Relaxed structures from a DFT study of the aqueous oxidation of the Si-Si bond of SiH2(OH)-SiH2PH2 (a cluster model of phosphorus-doped silicon) by HO2⁻; 3 further explicit waters, multistep oxidation

They can include metastable forms and fragments. Learned potentials proposed many of the starting structures.

The reactants' complex (14 H, 6 O, 1 P and 2 Si atoms, charge -1, singlet), relaxed in B3LYP-D4 in a continuum of water:
23
pbc="F F F"
O -1.172 -0.307 -0.128
Si -0.916 -0.895 -1.613
Si 1.372 -1.233 -2.064
P 2.669 0.594 -1.632
O -0.248 -1.425 1.997
O 1.18 -1.244 1.859
O 1.373 1.386 2.449
O -0.328 2.115 0.466
O -3.655 0.08 0.756
H -0.613 -1.014 1.135
H -1.635 -2.191 -1.845
H -1.409 0.033 -2.681
H 1.969 -2.346 -1.273
H 1.588 -1.568 -3.503
H 2.26 0.715 -0.278
H 1.732 1.548 -2.116
H 1.303 -0.293 2.13
H 0.956 1.608 3.296
H 0.746 1.723 1.753
H 0.222 2.404 -0.278
H -0.656 1.199 0.201
H -4.008 -0.8 0.955
H -2.731 -0.089 0.412

The products' complex (14 H, 6 O, 1 P and 2 Si atoms, charge -1, singlet), relaxed in B3LYP-D4 in a continuum of water:
23
pbc="F F F"
O -0.847 -0.635 0.446
Si -0.88 -2.006 -0.371
Si 1.925 -1.587 -1.715
P 1.968 0.601 -2.287
O 0.448 -2.202 -1.359
O -0.505 2.645 1.868
O -1.511 1.698 -0.592
O 1.203 0.398 1.759
O -2.222 0.276 2.572
H -0.894 2.474 0.981
H -0.887 -3.205 0.516
H -2.052 -2.101 -1.288
H 2.844 -1.742 -0.557
H 2.459 -2.355 -2.866
H 0.787 0.55 -3.078
H 1.315 1.055 -1.111
H 0.192 1.954 1.926
H -1.257 0.781 -0.263
H -0.887 1.883 -1.31
H 0.475 -0.05 1.23
H 1.912 0.561 1.12
H -1.77 -0.155 1.798
H -1.815 1.161 2.581

An intermediate (14 H, 6 O, 1 P and 2 Si atoms, charge -1, singlet), relaxed in B3LYP-D4 in a continuum of water:
23
pbc="F F F"
O 1.2 1.579 -0.845
Si -0.446 1.123 -0.277
Si 0.399 0.131 1.711
P 1.36 1.689 3.085
O -2.094 0.422 0.315
O -3.184 0.762 -0.6
O -1.863 -2.26 0.002
O 0.689 -2.854 -1.061
O 2.416 -0.689 -1.621
H 1.706 2.151 -0.248
H -0.962 2.519 -0.17
H -0.675 0.433 -1.583
H -0.569 -0.593 2.583
H 1.502 -0.83 1.423
H 2.104 2.343 2.064
H 0.277 2.609 3.039
H -2.936 0.293 -1.42
H -1.996 -1.284 0.14
H -2.522 -2.51 -0.663
H -0.176 -2.551 -0.708
H 1.217 -2.044 -1.237
H 2.019 0.184 -1.35
H 2.535 -0.623 -2.58
